Relaxed surfaces of TlCl7Bi4O4 (C2221)

Miller indices refer to the conventional cell with roughly a = 5.5 Å, b = 45.1 Å, c = 5.5 Å. A slab's termination, or an adsorbate's site, needn't be the most stable one. Unless it was free, the lattice is the bulk crystal's, which may come from another functional.

A (010) slab (8 Bi, 14 Cl, 8 O and 2 Tl atoms), relaxed in r2SCAN:
32
Lattice="5.51 0 0 0 5.5159 0 0 0 34.9712" pbc="T T F"
Cl 2.754 1.381 7.211
Cl 0.001 4.135 7.211
Bi 0.003 1.384 8.588
Bi 2.752 4.132 8.588
O 1.378 0 9.841
O 4.133 0 9.842
O 1.378 2.758 9.84
O 4.133 2.758 9.84
Bi 2.759 1.373 11.094
Bi 5.506 4.143 11.094
Cl 5.488 1.347 12.453
Cl 2.777 4.169 12.453
Cl 2.613 1.586 14.867
Cl 0.142 3.93 14.867
Tl 4.133 0 15.742
Cl 0 1.36 17.486
Cl 2.755 4.156 17.486
Tl 1.378 0 19.229
Cl 2.897 1.586 20.105
Cl 5.368 3.93 20.105
Cl 0.022 1.347 22.518
Cl 2.733 4.169 22.518
Bi 2.751 1.373 23.877
Bi 0.004 4.143 23.877
O 1.378 0 25.13
O 4.133 0 25.131
O 1.378 2.758 25.131
O 4.133 2.758 25.131
Bi 5.507 1.384 26.383
Bi 2.758 4.132 26.383
Cl 2.756 1.381 27.76
Cl 5.509 4.135 27.76

A (010) slab (16 Bi, 28 Cl, 16 O and 4 Tl atoms), relaxed in r2SCAN with the first 34 atoms held:
64
Lattice="5.51 0 0 0 5.5159 0 0 0 57.8299" pbc="T T F"
Cl 0 1.359 17.486
Cl 2.755 4.157 17.486
Tl 1.378 0 19.23
Cl 2.897 1.586 20.104
Cl 5.368 3.93 20.104
Cl 0.022 1.346 22.517
Cl 2.733 4.169 22.517
Bi 2.751 1.373 23.879
Bi 0.004 4.143 23.879
O 1.378 0 25.132
O 4.133 0 25.133
O 1.378 2.758 25.133
O 4.133 2.758 25.134
Bi 5.507 1.383 26.387
Bi 2.758 4.132 26.387
Cl 2.756 1.381 27.741
Cl 5.509 4.135 27.741
Cl 0.001 1.377 30.089
Cl 2.754 4.139 30.089
Bi 2.752 1.374 31.443
Bi 0.003 4.141 31.443
O 1.378 0 32.696
O 4.133 0 32.696
O 1.378 2.758 32.697
O 4.133 2.758 32.698
Bi 5.506 1.385 33.951
Bi 2.759 4.131 33.951
Cl 2.777 1.412 35.313
Cl 5.488 4.104 35.313
Cl 0.142 1.172 37.726
Cl 2.613 4.344 37.726
Tl 4.133 2.758 38.6
Cl 2.755 1.399 40.344
Cl 0 4.117 40.344
Cl 2.754 1.381 7.211
Cl 0.001 4.135 7.211
Bi 0.003 1.384 8.588
Bi 2.752 4.132 8.588
O 1.378 0 9.841
O 4.133 0 9.842
O 1.378 2.758 9.84
O 4.133 2.758 9.84
Bi 2.759 1.373 11.094
Bi 5.506 4.143 11.094
Cl 5.488 1.347 12.453
Cl 2.777 4.169 12.453
Cl 2.613 1.586 14.867
Cl 0.142 3.93 14.867
Tl 4.133 0 15.742
Tl 1.378 2.758 42.088
Cl 5.368 1.172 42.963
Cl 2.897 4.344 42.963
Cl 2.733 1.411 45.377
Cl 0.022 4.105 45.377
Bi 0.004 1.385 46.736
Bi 2.751 4.131 46.736
O 1.378 0 47.99
O 4.133 0 47.99
O 1.378 2.758 47.988
O 4.133 2.758 47.989
Bi 2.758 1.374 49.242
Bi 5.507 4.142 49.242
Cl 5.509 1.377 50.619
Cl 2.756 4.139 50.619
